Relaxed structures: P2/c InNbO4(11-1) on Pnnm CaBr2(100)

2 cells of InNbO4(11-1) on 3 of CaBr2(100), with [101] along [010]; the film is strained by −0.9% and −5.0% in the plane and +2.8% along its normal. The learned potential PET-MAD placed the film on the substrate, for up to three pairs of terminations. DFT then relaxed up to 6 Å on each side of the interface, with the rest of the substrate held and the rest of the film rigid, and the same atoms of each slab alone.

The interface (36 Br, 18 Ca, 24 In, 24 Nb and 96 O atoms), relaxed in r2SCAN+rVV10:
198
Lattice="0 6.8963 0 -12.9992 0 0 0 0 51.2" pbc="T T F"
Br -8.667 2.898 6.536
Br -4.333 2.898 6.536
Br 0 2.898 6.536
Ca -10.832 3.378 8.249
Ca -6.499 3.378 8.249
Ca -2.166 3.378 8.249
Br -10.834 0.948 9.81
Br -6.501 0.948 9.81
Br -2.168 0.948 9.81
Br -8.666 4.471 9.892
Br -4.333 4.471 9.892
Br 0 4.471 9.892
Ca -8.668 6.867 11.481
Ca -4.335 6.867 11.481
Ca -0.002 6.867 11.481
Br -10.833 5.697 12.974
Br -6.5 5.697 12.974
Br -2.167 5.697 12.974
Br -8.666 2.249 13.302
Br -4.333 2.249 13.302
Br 0 2.249 13.302
Ca -10.833 3.448 14.787
Ca -6.5 3.448 14.787
Ca -2.167 3.448 14.787
Br -8.666 4.648 16.272
Br -4.333 4.648 16.272
Br 0 4.648 16.272
Br -10.833 1.199 16.599
Br -6.5 1.199 16.599
Br -2.167 1.199 16.599
Ca -8.666 0 18.085
Ca -4.333 0 18.085
Ca 0 0 18.085
Br -10.833 5.697 19.57
Br -6.5 5.697 19.57
Br -2.167 5.697 19.57
Br -8.666 2.249 19.897
Br -4.333 2.249 19.897
Br 0 2.249 19.897
Ca -10.821 3.4 21.38
Ca -6.495 3.504 21.354
Ca -2.17 3.416 21.475
Br -8.694 5.072 22.394
Br -4.346 5.07 22.434
Br -12.924 4.805 22.701
Br -11.018 1.325 23.621
Br -6.514 1.794 23.688
Br -1.973 1.487 23.866
Ca -8.702 0.076 24.601
Ca -4.321 0.076 24.728
Ca -12.74 6.267 25.16
Br -2.429 4.95 25.314
Br -6.563 5.396 25.262
Br -10.073 4.594 25.528
O -4.818 3.579 26.943
O -11.539 6.842 27.045
O -11.338 2.52 27.062
O -0.211 4.915 27.2
O -4.346 6.571 27.188
O -6.806 1.655 27.267
O -0.89 0.953 27.631
O -8.913 6.878 27.564
Nb -3.487 4.727 27.836
In -6.546 6.558 27.792
In -0.214 2.95 27.877
Nb -10.277 1.341 27.999
O -2.365 3.191 27.978
O -7.273 4.566 28.036
In -9.419 4.797 28.099
In -2.942 1.078 28.242
Nb -6.129 3.051 28.217
Nb -12.839 6.316 28.338
O -9.22 2.725 28.761
O -2.261 5.949 28.773
O -4.733 1.69 29.09
O -11.275 5.012 29.082
O -4.738 4.527 29.236
O -11.475 0.897 29.365
O -6.661 6.761 29.948
O -0.135 3.243 29.987
O -6.624 2.726 30.185
O -2.204 1.448 30.336
O -8.784 5.007 30.333
O -0.129 6.077 30.291
Nb -5.32 1.208 30.916
In -8.533 2.964 30.935
Nb -11.768 4.615 30.944
O -9.095 0.894 31.005
In -2.043 6.327 31.021
O -2.609 4.284 31.094
O -4.185 6.614 31.166
O -10.66 3.138 31.257
In -4.749 4.548 31.345
In -11.221 1.094 31.422
Nb -1.464 2.834 31.373
Nb -7.971 6.329 31.362
O -4.505 2.526 31.959
O -10.977 5.959 31.974
O -6.625 4.869 32.143
O -0.125 1.391 32.164
O -6.655 0.802 32.3
O -0.139 4.197 32.306
O -8.456 3.095 33.114
O -1.957 6.544 33.114
O -2.009 2.482 33.269
O -8.509 5.93 33.269
O -10.591 1.359 33.5
O -4.092 4.807 33.5
Nb -0.633 1.038 34.041
Nb -7.133 4.486 34.041
In -3.871 2.792 34.113
In -10.371 6.24 34.113
O -4.405 0.736 34.181
O -10.904 4.184 34.181
In -6.547 0.961 34.424
O -6.014 3.017 34.358
In -0.047 4.41 34.424
O -12.513 6.465 34.358
Nb -9.785 2.716 34.496
Nb -3.285 6.164 34.496
O -12.83 2.394 35.037
O -6.331 5.842 35.037
O -8.409 1.274 35.269
O -1.91 4.722 35.269
O -1.963 0.659 35.423
O -8.462 4.107 35.423
O -3.743 2.944 36.231
O -10.243 6.393 36.231
O -10.295 2.33 36.386
O -3.796 5.778 36.386
O -5.878 1.208 36.617
O -12.378 4.656 36.617
Nb -8.919 0.886 37.159
In -12.158 2.641 37.23
Nb -2.419 4.334 37.159
In -5.658 6.089 37.23
O -12.691 0.585 37.298
O -6.191 4.033 37.298
In -1.833 0.81 37.541
O -1.3 2.866 37.476
In -8.333 4.258 37.541
O -7.8 6.314 37.476
Nb -5.072 2.564 37.613
Nb -11.571 6.013 37.613
O -8.117 2.243 38.155
O -1.617 5.691 38.155
O -3.696 1.122 38.387
O -10.196 4.571 38.387
O -10.249 0.507 38.541
O -3.749 3.956 38.541
O -12.029 2.793 39.349
O -5.53 6.241 39.349
O -5.582 2.179 39.504
O -12.082 5.627 39.504
O -1.164 1.062 39.711
O -7.664 4.51 39.711
Nb -4.239 0.707 40.265
In -7.468 2.463 40.258
Nb -10.738 4.155 40.265
In -0.968 5.911 40.258
O -8.012 0.409 40.444
O -1.513 3.857 40.444
O -9.587 2.719 40.6
O -3.087 6.167 40.6
In -10.177 0.673 40.676
In -3.677 4.121 40.676
Nb -0.368 2.388 40.76
Nb -6.868 5.837 40.76
O -3.451 2.088 41.255
O -9.95 5.536 41.255
O -12.028 0.986 41.541
O -5.528 4.434 41.541
O -5.542 0.355 41.674
O -12.041 3.803 41.674
O -7.316 2.652 42.334
O -0.816 6.1 42.334
O -0.901 2.073 42.657
O -7.401 5.521 42.657
O -9.584 0.904 42.872
O -3.084 4.353 42.872
In -2.84 2.28 43.332
In -9.339 5.728 43.332
Nb -12.472 0.66 43.543
Nb -5.972 4.108 43.543
Nb -8.481 2.241 43.703
Nb -1.981 5.689 43.703
O -3.316 0.289 43.819
In -5.526 0.515 43.82
O -9.815 3.737 43.819
In -12.026 3.963 43.82
O -4.875 2.53 43.919
O -11.375 5.978 43.919
O -11.777 2.033 44.493
O -5.277 5.481 44.493
O -7.466 0.938 44.589
O -0.967 4.386 44.589
O -0.846 0.203 44.681
O -7.346 3.651 44.681

The strained slab of P2/c InNbO4(11-1) alone (24 In, 24 Nb and 96 O atoms), relaxed in r2SCAN+rVV10:
144
Lattice="0 6.8963 0 -12.9992 0 0 0 0 30.72" pbc="T T F"
O -4.821 3.391 6.497
O -11.321 6.839 6.497
O -11.194 2.66 6.604
O -4.696 6.108 6.603
O -6.883 1.553 6.696
O -0.383 5.001 6.696
O -0.777 1.051 7.278
O -7.277 4.499 7.278
In -0.135 3.071 7.374
O -2.347 3.294 7.374
In -6.635 6.519 7.374
O -8.847 6.741 7.374
Nb -10.184 1.336 7.467
Nb -3.684 4.785 7.467
Nb -6.19 2.928 7.647
Nb -12.69 6.376 7.647
In -2.83 1.301 7.842
In -9.33 4.747 7.842
O -9.086 2.679 8.308
O -2.586 6.128 8.307
O -4.774 1.504 8.52
O -11.274 4.951 8.519
O -11.344 0.926 8.844
O -4.844 4.375 8.844
O -0.128 3.223 9.518
O -6.628 6.672 9.518
O -6.638 2.61 9.653
O -0.139 6.058 9.653
O -2.237 1.504 9.919
O -8.737 4.952 9.919
Nb -5.298 1.2 10.418
Nb -11.797 4.648 10.418
In -8.502 2.916 10.503
In -2.002 6.364 10.503
O -9.084 0.869 10.592
O -2.584 4.317 10.592
O -10.662 3.172 10.741
O -4.162 6.621 10.741
In -11.215 1.125 10.924
Nb -1.441 2.876 10.925
In -4.715 4.574 10.924
Nb -7.941 6.324 10.925
O -4.505 2.527 11.466
O -11.004 5.975 11.466
O -0.114 1.381 11.686
O -6.613 4.829 11.686
O -6.625 0.778 11.83
O -0.126 4.227 11.83
O -8.44 3.084 12.646
O -1.941 6.532 12.646
O -1.993 2.47 12.801
O -8.493 5.918 12.801
O -10.575 1.347 13.032
O -4.076 4.795 13.032
Nb -0.617 1.026 13.574
In -3.855 2.78 13.645
Nb -7.116 4.474 13.574
In -10.355 6.229 13.645
O -4.389 0.724 13.713
O -10.888 4.172 13.713
O -5.998 3.006 13.89
O -12.497 6.454 13.89
In -6.531 0.95 13.956
Nb -9.769 2.704 14.028
In -0.031 4.398 13.956
Nb -3.269 6.152 14.028
O -12.814 2.383 14.57
O -6.314 5.831 14.57
O -8.393 1.262 14.801
O -1.894 4.71 14.801
O -1.946 0.647 14.956
O -8.446 4.095 14.956
O -3.727 2.932 15.764
O -10.227 6.381 15.764
O -10.279 2.318 15.919
O -3.78 5.767 15.919
O -5.862 1.196 16.15
O -12.362 4.644 16.15
Nb -8.903 0.875 16.691
Nb -2.403 4.323 16.691
O -12.675 0.573 16.831
In -12.141 2.629 16.763
O -6.175 4.021 16.831
In -5.642 6.077 16.763
O -1.284 2.854 17.008
O -7.784 6.302 17.008
In -1.817 0.798 17.073
Nb -5.056 2.553 17.146
In -8.317 4.247 17.073
Nb -11.555 6.001 17.146
O -8.101 2.231 17.687
O -1.601 5.679 17.687
O -3.68 1.111 17.919
O -10.18 4.559 17.919
O -10.232 0.496 18.073
O -3.733 3.944 18.073
O -12.013 2.781 18.881
O -5.514 6.229 18.881
O -5.566 2.167 19.036
O -12.066 5.615 19.036
O -1.148 1.05 19.243
O -7.648 4.498 19.243
Nb -4.223 0.695 19.798
In -7.451 2.451 19.79
Nb -10.722 4.143 19.798
In -0.952 5.899 19.79
O -7.996 0.397 19.976
O -1.497 3.845 19.976
O -9.57 2.707 20.132
O -3.071 6.155 20.132
In -10.161 0.661 20.208
In -3.661 4.11 20.208
Nb -0.352 2.376 20.292
Nb -6.852 5.825 20.292
O -3.434 2.076 20.787
O -9.934 5.524 20.787
O -12.012 0.974 21.073
O -5.512 4.422 21.073
O -5.526 0.344 21.206
O -12.025 3.792 21.206
O -7.299 2.64 21.866
O -0.8 6.088 21.866
O -0.885 2.061 22.189
O -7.385 5.509 22.189
O -9.568 0.893 22.405
O -3.068 4.341 22.405
In -2.824 2.268 22.864
In -9.323 5.716 22.864
Nb -12.456 0.648 23.075
Nb -5.956 4.097 23.075
Nb -8.465 2.229 23.235
Nb -1.965 5.677 23.235
O -3.3 0.277 23.352
In -5.51 0.503 23.353
O -9.799 3.725 23.352
In -12.01 3.952 23.353
O -4.859 2.518 23.451
O -11.358 5.967 23.451
O -11.761 2.021 24.025
O -5.261 5.469 24.025
O -7.45 0.926 24.122
O -0.95 4.374 24.122
O -0.83 0.191 24.213
O -7.33 3.64 24.213
